Relaxed structures from a DFT study of Ni on Si's site at the C core of the basal 90° Shockley partial in SiC (P63mc)

They can include metastable forms and reference structures, such as a clean host or a free molecule. Learned potentials proposed many of the starting structures, and made any amorphous part.

The defect in the dipole's cell (C448NiSi447), relaxed in r2SCAN:
896
Lattice="19.5527 -20.1928 -1.5565 17.7566 20.1928 1.5522 0 0 12.3107" pbc="T T T"
Si 9.009 -2.399 -0.178
C 17.576 -17.966 -0.017
Si 19.366 -17.341 -0.014
C 19.452 -15.448 -0.014
Si 15.938 -14.797 -0.012
Si 21.24 -14.821 -0.016
C 15.97 -12.907 -0.01
C 21.282 -12.919 -0.016
Si 14.206 -12.279 -0.009
Si 19.511 -12.287 -0.012
Si 24.852 -12.308 -0.023
C 14.207 -10.407 -0.007
C 19.521 -10.395 -0.01
C 24.866 -10.397 -0.015
Si 12.432 -9.799 -0.005
Si 17.742 -9.766 -0.008
Si 23.084 -9.755 -0.012
Si 28.433 -9.761 -0.017
C 12.417 -7.93 -0.004
C 17.721 -7.874 -0.005
C 23.076 -7.844 -0.008
C 28.443 -7.832 -0.009
Si 8.89 -7.361 -0.026
Si 14.174 -7.289 -0.002
Si 19.49 -7.241 -0.005
Si 24.858 -7.198 -0.008
Si 30.236 -7.206 -0.017
C 8.903 -5.517 -0.049
C 14.136 -5.412 0.005
C 19.437 -5.351 -0.003
C 24.829 -5.286 -0.002
C 30.262 -5.289 -0.021
Si 10.657 -4.902 -0.002
Si 5.424 -4.809 -0.027
Si 15.878 -4.751 0.003
Si 21.201 -4.706 -0.005
Si 32.083 -4.69 -0.012
Si 26.619 -4.618 0.032
C 10.677 -3.069 0.021
C 5.521 -2.922 -0.046
C 15.779 -2.86 0.011
C 21.085 -2.811 -0.008
C 32.164 -2.785 -0.018
Si 13.996 -2.258 0.018
Si 3.808 -2.237 -0.007
Si 19.265 -2.198 -0.001
Si 24.64 -2.116 0.014
Si 30.375 -2.109 -0.029
C 13.785 -0.37 0.034
C 19.053 -0.313 0.001
C 36.009 -0.304 -0.008
C 26.563 -2.684 0.093
C 4.057 -0.344 0.058
Si 5.932 0.241 0.103
Si 11.992 0.221 0.072
Si 27.167 0.536 0.373
Si 9.405 0.205 1.192
C 8.082 -3.032 1.365
Si 25.076 0.534 1.406
C 8.965 2.095 1.403
C 20.228 -17.979 1.526
Si 22.035 -17.36 1.526
C 22.117 -15.463 1.522
C 16.805 -15.434 1.526
Si 18.582 -14.808 1.525
Si 23.917 -14.847 1.513
C 13.326 -12.886 1.531
C 18.623 -12.912 1.526
C 23.952 -12.936 1.517
Si 16.856 -12.283 1.528
Si 22.177 -12.293 1.523
C 11.55 -10.416 1.534
C 16.861 -10.4 1.53
C 22.191 -10.393 1.527
C 27.54 -10.409 1.521
Si 9.774 -9.811 1.531
Si 15.085 -9.78 1.533
Si 20.408 -9.761 1.53
Si 25.761 -9.753 1.524
C 9.769 -7.948 1.522
C 15.066 -7.897 1.535
C 20.391 -7.861 1.533
C 25.763 -7.831 1.53
Si 11.534 -7.332 1.538
Si 16.825 -7.258 1.536
Si 22.167 -7.225 1.532
Si 27.55 -7.188 1.534
C 6.263 -5.454 1.515
C 11.517 -5.472 1.548
C 16.775 -5.373 1.541
C 22.118 -5.33 1.534
C 27.557 -5.268 1.547
Si 8.038 -4.882 1.463
Si 13.247 -4.792 1.543
Si 18.528 -4.727 1.538
Si 23.892 -4.676 1.536
Si 29.385 -4.657 1.533
C 2.901 -2.869 1.528
C 18.414 -2.834 1.54
C 23.774 -2.781 1.538
C 29.455 -2.76 1.533
Si 6.384 -2.358 1.512
Si 11.407 -2.316 1.545
Si 21.936 -2.175 1.536
Si 33.118 -2.175 1.525
C 1.344 -0.316 1.543
C 21.69 -0.293 1.533
C 33.358 -0.282 1.499
Si 19.89 0.328 1.544
Si 35.158 0.336 1.521
Si 29.925 0.393 1.524
C 3.35 2.195 1.541
C 19.722 2.22 1.545
Si 5.178 2.797 1.532
Si 10.751 2.755 1.511
Si 16.152 2.821 1.548
Si 21.466 2.865 1.542
Si 31.856 2.892 1.544
C 5.246 4.698 1.527
C 10.686 4.658 1.528
C 16.066 4.712 1.544
C 21.394 4.75 1.547
C 31.92 4.778 1.544
Si 7.054 5.307 1.501
Si 12.468 5.314 1.539
Si 17.837 5.355 1.544
C 7.077 7.229 1.522
C 12.443 7.225 1.54
C 17.798 7.251 1.544
C 23.118 7.283 1.55
C 28.425 7.319 1.546
Si 10.654 7.853 1.536
Si 16.013 7.87 1.543
Si 21.342 7.889 1.546
C 10.658 9.771 1.54
C 16.008 9.765 1.544
C 21.331 9.767 1.543
C 26.645 9.774 1.544
Si 14.231 10.402 1.543
Si 19.56 10.398 1.544
Si 24.869 10.383 1.543
C 14.254 12.308 1.546
C 19.577 12.289 1.543
C 24.87 12.251 1.537
Si 16.043 12.93 1.545
Si 21.353 12.902 1.541
C 16.099 14.824 1.547
C 21.4 14.785 1.539
Si 17.896 15.45 1.546
Si 16.258 17.994 1.549
C 13.177 -2.9 1.557
Si 16.612 -2.218 1.55
Si 27.661 -2.094 1.608
C 11.153 -0.425 1.592
C 16.391 -0.332 1.564
Si 3.151 0.303 1.556
Si 14.57 0.283 1.588
C 14.38 2.176 1.552
C 30.081 2.287 1.559
C 24.908 2.386 1.554
Si 26.66 2.99 1.604
C 26.663 4.846 1.576
Si 23.145 5.404 1.553
Si 28.425 5.456 1.55
Si 26.651 7.914 1.552
C 18.008 17.346 1.55
C 6.746 -0.521 1.741
C 28.154 -0.24 1.738
C 8.274 -0.525 2.459
Si 8.813 -2.355 2.908
C 8.882 -5.478 3.031
Si 24.681 -2.119 3.046
C 30.818 -0.25 3.015
C 24.408 -0.237 3.003
Si 7.936 2.723 2.961
C 7.952 4.644 3.019
C 17.572 -17.965 3.063
Si 19.364 -17.341 3.064
C 19.451 -15.448 3.063
Si 15.948 -14.783 3.067
Si 21.239 -14.821 3.061
C 15.976 -12.899 3.068
C 21.281 -12.919 3.062
Si 14.208 -12.279 3.071
Si 19.51 -12.287 3.065
Si 24.854 -12.31 3.054
C 14.207 -10.407 3.072
C 19.52 -10.396 3.069
C 24.867 -10.398 3.062
Si 12.433 -9.798 3.072
Si 17.742 -9.768 3.071
Si 23.084 -9.755 3.066
Si 28.433 -9.76 3.063
C 12.42 -7.931 3.072
C 17.721 -7.875 3.074
C 23.077 -7.844 3.07
C 28.443 -7.831 3.074
Si 8.885 -7.339 3.054
Si 14.175 -7.287 3.073
Si 19.489 -7.242 3.073
Si 24.859 -7.199 3.069
Si 30.236 -7.206 3.075
C 14.137 -5.41 3.077
C 19.435 -5.352 3.077
C 24.832 -5.289 3.071
C 30.264 -5.29 3.084
Si 5.415 -4.815 3.063
Si 10.622 -4.834 3.063
Si 15.876 -4.749 3.08
Si 21.199 -4.708 3.074
Si 32.089 -4.698 3.073
Si 26.622 -4.621 3.076
C 5.502 -2.936 3.061
C 10.579 -2.938 3.071
C 15.773 -2.855 3.087
C 21.078 -2.816 3.075
C 32.183 -2.803 3.077
C 26.571 -2.688 3.08
Si 13.984 -2.25 3.098
Si 3.789 -2.246 3.07
Si 19.261 -2.2 3.081
Si 30.413 -2.113 3.07
C 13.699 -0.368 3.144
C 3.97 -0.347 3.099
C 19.043 -0.316 3.078
C 35.998 -0.302 3.07
Si 5.762 0.242 3.129
Si 0.499 0.321 3.084
Si 17.243 0.31 3.092
Si 22.551 0.36 3.052
Si 32.562 0.359 3.051
C 6.064 2.134 3.054
C 11.659 2.119 3.085
C 17.067 2.203 3.086
C 22.352 2.247 3.084
C 32.708 2.254 3.076
C 27.525 2.376 3.15
Si 13.451 2.781 3.091
Si 18.822 2.843 3.082
Si 24.068 2.93 3.103
Si 34.483 2.87 3.074
Si 29.275 2.997 3.094
C 13.375 4.68 3.081
C 18.739 4.73 3.083
C 24.029 4.801 3.103
C 29.299 4.849 3.085
Si 9.757 5.278 3.062
Si 15.156 5.334 3.083
Si 20.499 5.375 3.084
Si 25.781 5.444 3.11
Si 31.069 5.434 3.083
C 9.757 7.207 3.073
C 15.122 7.238 3.082
C 20.463 7.264 3.084
C 25.769 7.311 3.095
Si 7.977 7.863 3.066
Si 13.333 7.859 3.081
Si 18.683 7.879 3.083
Si 23.994 7.905 3.089
Si 29.31 7.915 3.087
C 13.333 9.766 3.082
C 18.674 9.766 3.082
C 23.985 9.771 3.083
Si 11.554 10.418 3.08
Si 16.9 10.399 3.082
Si 22.213 10.392 3.082
C 11.57 12.343 3.084
C 16.922 12.298 3.083
C 22.221 12.273 3.08
Si 18.704 12.919 3.083
Si 23.994 12.87 3.075
Si 13.369 12.95 3.083
C 18.76 14.809 3.083
C 13.414 14.85 3.084
Si 20.547 15.429 3.08
Si 15.225 15.466 3.085
C 15.329 17.365 3.085
Si 18.918 17.979 3.086
Si 11.823 0.219 3.186
Si 27.874 0.563 3.444
Si 8.331 0.222 4.275
C 8.056 -2.998 4.5
Si 29.968 0.538 4.473
C 8.788 2.087 4.493
C 20.227 -17.978 4.601
Si 22.032 -17.356 4.601
C 22.116 -15.461 4.598
C 16.803 -15.436 4.605
Si 18.582 -14.81 4.604
Si 23.916 -14.845 4.589
C 13.321 -12.891 4.609
C 18.622 -12.913 4.605
C 23.952 -12.935 4.593
Si 16.856 -12.282 4.608
Si 22.177 -12.293 4.6
C 11.548 -10.412 4.609
C 16.86 -10.399 4.61
C 22.191 -10.393 4.604
C 27.539 -10.409 4.598
Si 9.772 -9.805 4.606
Si 15.085 -9.777 4.61
Si 20.409 -9.76 4.607
Si 25.76 -9.753 4.602
C 9.765 -7.938 4.596
C 15.064 -7.893 4.613
C 20.393 -7.86 4.611
C 25.761 -7.829 4.608
Si 11.53 -7.323 4.6
Si 16.824 -7.257 4.613
Si 22.17 -7.222 4.609
Si 27.545 -7.179 4.613
C 6.261 -5.456 4.599
C 11.509 -5.459 4.596
C 16.772 -5.372 4.618
C 22.126 -5.325 4.612
C 27.535 -5.244 4.626
Si 8.024 -4.859 4.566
Si 13.25 -4.801 4.615
Si 18.526 -4.727 4.617
Si 23.903 -4.669 4.609
Si 29.34 -4.605 4.609
C 2.892 -2.863 4.611
C 13.183 -2.921 4.624
C 18.408 -2.834 4.621
C 23.808 -2.766 4.601
C 29.337 -2.631 4.605
Si 11.42 -2.366 4.638
Si 6.374 -2.292 4.604
Si 16.606 -2.219 4.628
Si 21.948 -2.172 4.606
Si 33.129 -2.175 4.607
C 1.35 -0.316 4.63
C 16.399 -0.333 4.632
C 21.691 -0.293 4.583
C 33.359 -0.283 4.605
Si 14.588 0.284 4.649
Si 19.889 0.328 4.606
Si 35.157 0.336 4.613
Si 25.116 0.387 4.602
C 3.36 2.193 4.623
C 14.393 2.177 4.627
C 19.718 2.22 4.62
C 24.956 2.285 4.635
C 30.139 2.389 4.622
Si 10.679 2.682 4.597
Si 5.193 2.792 4.612
Si 16.158 2.823 4.624
Si 21.46 2.866 4.62
Si 31.89 2.935 4.617
C 10.652 4.618 4.609
C 5.251 4.695 4.605
C 16.07 4.713 4.621
C 21.392 4.752 4.623
C 31.939 4.807 4.62
Si 7.06 5.298 4.581
Si 12.45 5.294 4.616
Si 17.839 5.356 4.622
Si 23.139 5.417 4.63
Si 28.424 5.446 4.634
C 7.079 7.224 4.601
C 12.435 7.214 4.618
C 17.799 7.252 4.622
C 23.114 7.292 4.627
C 28.425 7.313 4.627
Si 10.652 7.854 4.613
Si 16.014 7.87 4.621
Si 21.339 7.892 4.624
Si 26.651 7.914 4.631
C 10.658 9.772 4.618
C 16.008 9.765 4.621
C 21.329 9.769 4.622
C 26.644 9.775 4.623
Si 14.231 10.404 4.62
Si 19.559 10.398 4.622
Si 24.87 10.387 4.621
C 14.253 12.311 4.622
C 19.574 12.288 4.622
C 24.869 12.257 4.615
Si 16.043 12.93 4.622
Si 21.35 12.9 4.62
C 16.099 14.825 4.623
C 21.394 14.781 4.619
Si 17.896 15.451 4.623
C 18.008 17.349 4.624
Si 16.255 17.994 4.625
Si 27.379 -2.065 4.675
C 6.587 -0.394 4.674
Si 3.164 0.301 4.65
Si 26.667 2.972 4.677
C 26.661 4.832 4.651
C 11.033 -0.532 4.828
C 26.892 -0.233 4.8
C 9.497 -0.542 5.476
Si 8.982 -2.354 5.965
C 17.577 -17.966 6.139
Si 19.367 -17.342 6.142
C 19.453 -15.449 6.142
Si 15.938 -14.797 6.144
Si 21.241 -14.822 6.139
C 15.97 -12.907 6.145
C 21.283 -12.92 6.14
Si 14.205 -12.277 6.146
Si 19.511 -12.288 6.143
Si 24.852 -12.308 6.133
C 14.205 -10.405 6.148
C 19.521 -10.396 6.146
C 24.865 -10.397 6.14
Si 12.43 -9.794 6.147
Si 17.743 -9.766 6.148
Si 23.084 -9.755 6.143
Si 28.433 -9.761 6.139
C 12.414 -7.922 6.144
C 23.076 -7.844 6.148
C 28.443 -7.832 6.146
Si 8.882 -7.338 6.134
Si 24.858 -7.198 6.148
Si 30.236 -7.206 6.138
C 8.887 -5.479 6.113
C 30.262 -5.289 6.134
Si 5.416 -4.8 6.136
Si 32.083 -4.69 6.143
C 5.489 -2.919 6.131
C 21.085 -2.811 6.148
C 32.164 -2.785 6.137
Si 30.375 -2.109 6.126
C 24.231 -0.261 6.106
C 36.008 -0.304 6.146
C 30.641 -0.217 6.079
Si 22.487 0.351 6.132
Si 32.495 0.37 6.123
C 11.681 2.113 6.146
Si 7.94 2.728 6.078
C 7.954 4.648 6.12
Si 9.757 5.282 6.142
Si 7.977 7.864 6.144
C 17.722 -7.874 6.151
Si 14.172 -7.285 6.152
Si 19.49 -7.241 6.15
C 14.13 -5.408 6.159
C 19.437 -5.351 6.153
C 24.829 -5.286 6.154
Si 10.646 -4.884 6.15
Si 15.873 -4.75 6.159
Si 21.201 -4.706 6.15
Si 26.619 -4.618 6.187
C 10.649 -3.053 6.155
C 15.764 -2.859 6.169
C 26.563 -2.684 6.248
Si 13.973 -2.259 6.176
Si 3.786 -2.234 6.156
Si 19.264 -2.198 6.156
Si 24.641 -2.116 6.169
C 13.773 -0.371 6.195
C 4.027 -0.338 6.204
C 19.053 -0.312 6.157
Si 11.978 0.217 6.237
Si 0.494 0.323 6.16
Si 5.881 0.265 6.242
Si 17.238 0.31 6.172
C 6.083 2.156 6.164
C 17.066 2.203 6.166
C 22.343 2.246 6.154
C 32.697 2.255 6.155
C 27.513 2.353 6.229
Si 13.46 2.789 6.156
Si 18.823 2.841 6.162
Si 24.063 2.934 6.157
Si 29.266 2.945 6.177
Si 34.479 2.867 6.156
C 13.379 4.684 6.156
C 18.739 4.729 6.161
C 24.026 4.803 6.161
C 29.292 4.818 6.17
Si 15.158 5.336 6.158
Si 20.499 5.374 6.163
Si 25.781 5.442 6.183
Si 31.062 5.423 6.161
C 9.758 7.21 6.151
C 15.123 7.239 6.159
C 20.463 7.264 6.163
C 25.768 7.309 6.171
Si 13.334 7.858 6.156
Si 18.683 7.879 6.161
Si 23.994 7.905 6.166
Si 29.309 7.919 6.163
C 13.334 9.764 6.158
C 18.674 9.766 6.161
C 23.985 9.773 6.161
Si 11.556 10.414 6.158
Si 16.9 10.399 6.161
Si 22.213 10.394 6.16
C 11.576 12.331 6.162
C 16.921 12.298 6.162
C 22.221 12.273 6.158
Si 13.371 12.948 6.163
Si 18.703 12.92 6.161
Si 23.994 12.872 6.155
C 13.42 14.847 6.166
C 18.758 14.81 6.162
Si 20.544 15.432 6.16
Si 15.228 15.465 6.164
C 15.337 17.364 6.166
Si 18.913 17.981 6.167
Si 27.168 0.536 6.528
Si 9.383 0.208 7.305
C 8.073 -2.923 7.522
Si 8.057 -4.817 7.65
Si 25.076 0.534 7.561
C 8.96 2.102 7.558
C 20.228 -17.979 7.684
Si 22.035 -17.36 7.685
C 22.117 -15.464 7.68
C 16.805 -15.434 7.681
Si 18.583 -14.808 7.68
Si 23.916 -14.847 7.672
C 13.325 -12.885 7.686
C 18.623 -12.913 7.681
C 23.952 -12.936 7.674
Si 16.856 -12.283 7.683
Si 22.177 -12.294 7.679
C 11.549 -10.414 7.687
C 16.86 -10.4 7.685
C 22.191 -10.393 7.682
C 27.54 -10.408 7.677
Si 9.773 -9.809 7.682
Si 15.085 -9.779 7.687
Si 20.408 -9.761 7.685
Si 25.76 -9.754 7.679
C 9.767 -7.946 7.671
C 15.064 -7.896 7.688
C 20.392 -7.862 7.688
C 25.763 -7.831 7.685
Si 11.532 -7.333 7.688
Si 16.824 -7.258 7.69
Si 22.167 -7.225 7.687
Si 27.55 -7.188 7.69
C 11.511 -5.476 7.695
C 6.279 -5.427 7.675
C 16.773 -5.373 7.695
C 22.119 -5.33 7.69
C 27.557 -5.268 7.703
Si 13.237 -4.793 7.699
Si 18.526 -4.727 7.692
Si 23.892 -4.676 7.691
Si 29.385 -4.657 7.688
C 2.891 -2.866 7.692
C 13.142 -2.902 7.719
C 18.41 -2.833 7.695
C 23.774 -2.781 7.693
C 29.455 -2.76 7.688
Si 6.365 -2.313 7.673
Si 11.343 -2.333 7.719
Si 16.607 -2.218 7.705
Si 21.937 -2.175 7.691
Si 33.118 -2.174 7.681
C 1.336 -0.315 7.7
C 16.388 -0.332 7.719
C 21.69 -0.292 7.689
C 33.359 -0.282 7.655
Si 3.139 0.306 7.71
Si 14.566 0.281 7.746
Si 19.891 0.328 7.699
Si 35.16 0.335 7.677
Si 29.925 0.393 7.68
C 3.347 2.198 7.697
C 14.38 2.175 7.708
C 19.723 2.221 7.7
C 30.081 2.287 7.714
C 24.909 2.386 7.709
Si 5.173 2.805 7.688
Si 10.748 2.756 7.67
Si 16.151 2.82 7.704
Si 21.467 2.866 7.698
Si 31.856 2.892 7.699
C 5.244 4.703 7.684
C 10.685 4.658 7.684
C 16.066 4.711 7.699
C 21.394 4.75 7.702
C 26.663 4.846 7.731
C 31.92 4.778 7.699
Si 7.053 5.31 7.659
Si 12.467 5.314 7.695
Si 17.836 5.355 7.699
Si 23.145 5.405 7.708
Si 28.424 5.457 7.705
C 7.076 7.231 7.679
C 12.443 7.225 7.696
C 17.798 7.251 7.7
C 23.118 7.284 7.705
C 28.424 7.321 7.701
Si 10.654 7.853 7.692
Si 16.012 7.869 7.699
Si 21.342 7.89 7.702
Si 26.65 7.916 7.707
C 10.658 9.772 7.696
C 16.008 9.764 7.699
C 21.331 9.769 7.7
C 26.643 9.776 7.698
Si 14.23 10.402 7.699
Si 19.56 10.399 7.699
Si 24.869 10.389 7.699
C 14.254 12.308 7.701
C 19.576 12.29 7.7
C 24.869 12.258 7.694
Si 16.043 12.93 7.701
Si 21.353 12.904 7.698
C 16.099 14.824 7.703
C 21.396 14.785 7.698
Si 17.896 15.451 7.702
C 18.007 17.347 7.705
Si 16.257 17.994 7.704
Si 27.661 -2.094 7.763
C 6.654 -0.464 7.848
C 11.112 -0.436 7.763
Si 26.66 2.99 7.759
C 28.155 -0.24 7.893
C 8.116 -0.495 8.458
Ni 8.885 -2.155 9.074
Si 7.933 2.717 9.117
C 17.572 -17.965 9.219
Si 19.363 -17.341 9.221
C 19.45 -15.448 9.219
Si 15.948 -14.783 9.222
Si 21.238 -14.821 9.217
C 15.977 -12.899 9.223
C 21.281 -12.919 9.217
Si 14.208 -12.28 9.226
Si 19.51 -12.288 9.221
Si 24.854 -12.31 9.21
C 14.208 -10.408 9.227
C 19.52 -10.396 9.224
C 24.867 -10.398 9.218
Si 12.433 -9.801 9.225
Si 17.741 -9.768 9.226
Si 23.084 -9.755 9.221
Si 28.433 -9.76 9.219
C 12.42 -7.934 9.223
C 17.72 -7.875 9.229
C 23.077 -7.845 9.225
C 28.443 -7.831 9.229
Si 8.886 -7.348 9.204
Si 14.174 -7.289 9.227
Si 19.489 -7.242 9.228
Si 24.859 -7.199 9.225
Si 30.236 -7.206 9.231
C 8.892 -5.491 9.183
C 14.135 -5.412 9.23
C 19.435 -5.353 9.231
C 24.832 -5.289 9.226
C 30.264 -5.29 9.239
Si 10.634 -4.864 9.239
Si 5.423 -4.803 9.218
Si 15.873 -4.749 9.234
Si 21.199 -4.708 9.229
Si 32.089 -4.698 9.229
Si 26.622 -4.621 9.232
C 5.506 -2.923 9.216
C 15.766 -2.856 9.239
C 21.079 -2.816 9.229
C 32.183 -2.803 9.233
C 26.571 -2.688 9.235
Si 3.788 -2.241 9.231
Si 19.261 -2.2 9.234
Si 24.682 -2.12 9.202
Si 30.413 -2.113 9.225
C 19.043 -0.315 9.232
C 30.818 -0.25 9.17
C 35.998 -0.302 9.228
C 24.408 -0.237 9.158
Si 0.499 0.322 9.244
Si 17.244 0.31 9.246
Si 22.552 0.36 9.207
Si 32.562 0.359 9.206
C 6.057 2.143 9.213
C 11.659 2.113 9.239
C 17.068 2.203 9.24
C 22.352 2.247 9.239
C 32.709 2.254 9.231
Si 13.45 2.778 9.246
Si 18.823 2.843 9.237
Si 34.483 2.87 9.23
Si 29.275 2.997 9.249
C 7.951 4.641 9.176
C 13.375 4.678 9.236
C 18.739 4.731 9.238
C 29.299 4.849 9.239
Si 9.756 5.277 9.218
Si 15.155 5.334 9.239
Si 20.499 5.375 9.24
Si 31.069 5.434 9.238
C 9.757 7.207 9.229
C 15.121 7.238 9.238
C 20.463 7.264 9.24
C 25.769 7.311 9.249
Si 7.977 7.863 9.222
Si 13.332 7.859 9.237
Si 18.683 7.88 9.238
Si 23.994 7.905 9.243
Si 29.31 7.916 9.241
C 13.332 9.766 9.238
C 18.674 9.767 9.238
C 23.985 9.772 9.237
Si 11.554 10.418 9.236
Si 16.9 10.4 9.238
Si 22.216 10.398 9.238
C 11.57 12.343 9.24
C 16.922 12.298 9.239
C 22.227 12.282 9.236
Si 18.704 12.92 9.239
Si 24.003 12.887 9.232
Si 13.368 12.95 9.239
C 18.759 14.81 9.24
C 13.414 14.851 9.24
Si 20.545 15.432 9.238
Si 15.225 15.467 9.241
C 15.33 17.365 9.241
Si 18.912 17.981 9.245
C 10.593 -3.023 9.283
Si 13.972 -2.254 9.253
C 13.69 -0.371 9.299
C 3.953 -0.342 9.258
Si 11.809 0.209 9.348
Si 5.732 0.261 9.285
C 27.525 2.376 9.305
Si 24.069 2.93 9.259
C 24.029 4.801 9.258
Si 25.781 5.444 9.265
Si 27.874 0.563 9.6
Si 8.324 0.181 10.414
Si 29.968 0.538 10.628
C 8.794 2.062 10.637
Si 23.916 -14.846 10.746
C 23.952 -12.936 10.749
C 9.769 -7.952 10.746
C 6.274 -5.455 10.75
Si 8.051 -4.877 10.718
C 8.124 -3.03 10.662
Si 6.428 -2.294 10.716
C 21.691 -0.293 10.738
Si 10.681 2.677 10.749
Si 7.061 5.295 10.738
C 20.227 -17.977 10.758
Si 22.033 -17.356 10.759
C 22.116 -15.462 10.754
C 16.803 -15.436 10.76
Si 18.582 -14.809 10.76
C 13.323 -12.893 10.765
C 18.622 -12.913 10.76
Si 16.856 -12.283 10.763
Si 22.177 -12.293 10.755
C 11.551 -10.415 10.765
C 16.86 -10.399 10.765
C 22.191 -10.393 10.76
C 27.539 -10.41 10.754
Si 9.774 -9.813 10.759
Si 15.085 -9.778 10.765
Si 20.409 -9.76 10.762
Si 25.761 -9.753 10.757
C 15.063 -7.895 10.768
C 20.393 -7.86 10.766
C 25.761 -7.829 10.764
Si 11.536 -7.341 10.761
Si 16.824 -7.258 10.768
Si 22.17 -7.222 10.764
Si 27.545 -7.179 10.768
C 11.522 -5.489 10.766
C 16.772 -5.373 10.772
C 22.125 -5.325 10.767
C 27.535 -5.244 10.781
Si 13.254 -4.809 10.773
Si 18.526 -4.727 10.77
Si 23.903 -4.668 10.764
Si 29.34 -4.605 10.765
C 2.896 -2.862 10.77
C 13.196 -2.927 10.788
C 18.41 -2.834 10.773
C 23.808 -2.766 10.756
C 29.337 -2.631 10.761
Si 11.425 -2.389 10.805
Si 16.609 -2.219 10.778
Si 21.948 -2.173 10.761
Si 33.128 -2.175 10.763
Si 27.379 -2.065 10.83
C 6.587 -0.401 10.812
C 1.354 -0.316 10.792
C 16.402 -0.333 10.783
C 33.359 -0.283 10.761
Si 3.17 0.302 10.816
Si 14.591 0.283 10.799
Si 19.889 0.328 10.761
Si 35.157 0.337 10.77
Si 25.116 0.387 10.757
C 3.362 2.192 10.783
C 14.395 2.177 10.78
C 19.718 2.22 10.775
C 24.956 2.285 10.79
C 30.139 2.389 10.777
Si 5.196 2.789 10.775
Si 16.159 2.823 10.779
Si 21.46 2.866 10.775
Si 31.89 2.935 10.773
Si 26.667 2.972 10.833
C 10.652 4.614 10.763
C 5.252 4.692 10.765
C 16.07 4.713 10.776
C 21.392 4.752 10.778
C 26.661 4.832 10.806
C 31.939 4.807 10.775
Si 12.45 5.292 10.771
Si 17.839 5.357 10.777
Si 23.139 5.417 10.784
Si 28.424 5.445 10.788
C 7.079 7.222 10.757
C 12.434 7.213 10.773
C 17.799 7.252 10.777
C 23.114 7.292 10.782
C 28.425 7.313 10.782
Si 10.652 7.853 10.769
Si 16.014 7.87 10.776
Si 21.34 7.893 10.778
Si 26.651 7.913 10.785
C 10.658 9.772 10.773
C 16.008 9.765 10.776
C 21.33 9.772 10.776
C 26.644 9.773 10.775
Si 14.231 10.404 10.776
Si 19.56 10.4 10.777
Si 24.869 10.385 10.775
C 14.253 12.311 10.778
C 19.577 12.29 10.777
C 24.87 12.255 10.769
Si 16.043 12.931 10.778
Si 21.354 12.905 10.775
C 16.099 14.825 10.779
C 21.4 14.787 10.775
Si 17.896 15.452 10.779
C 18.006 17.35 10.784
Si 16.254 17.994 10.782
C 11.029 -0.55 10.993
C 26.892 -0.233 10.956
C 9.492 -0.565 11.647
C 30.641 -0.217 12.235
Si 7.95 2.713 12.233
C 24.231 -0.261 12.261
Si 0.495 0.323 12.318
Si 17.238 0.31 12.325
Si 22.487 0.351 12.288
Si 32.495 0.37 12.279
C 6.096 2.139 12.325
C 11.687 2.115 12.295
C 17.066 2.203 12.321
C 22.343 2.246 12.31
C 32.696 2.255 12.31
Si 13.463 2.791 12.309
Si 18.823 2.841 12.317
Si 24.063 2.934 12.312
Si 29.266 2.945 12.332
Si 34.479 2.867 12.311
C 7.957 4.639 12.272
C 13.38 4.685 12.311
C 18.739 4.729 12.316
C 24.026 4.803 12.316
C 29.292 4.818 12.326
Si 9.757 5.279 12.296
Si 15.159 5.337 12.313
Si 20.499 5.374 12.318
Si 25.781 5.442 12.339
Si 31.062 5.422 12.316
C 9.758 7.208 12.305
C 15.123 7.239 12.314
C 20.463 7.264 12.317
C 25.769 7.309 12.326
Si 7.977 7.863 12.299
Si 13.334 7.858 12.311
Si 18.683 7.879 12.316
Si 23.994 7.904 12.321
Si 29.31 7.916 12.319
C 13.334 9.764 12.313
C 18.674 9.767 12.315
C 23.985 9.771 12.315
Si 11.556 10.413 12.313
Si 16.9 10.4 12.315
Si 22.214 10.393 12.315
C 11.576 12.331 12.318
C 16.922 12.299 12.316
C 22.223 12.274 12.313
Si 13.371 12.948 12.319
Si 18.704 12.92 12.316
Si 23.999 12.87 12.309
C 13.42 14.847 12.322
C 18.759 14.811 12.317
Si 20.546 15.433 12.315
Si 15.227 15.466 12.32
C 15.336 17.364 12.322
Si 18.916 17.981 12.326
C 27.512 2.353 12.384
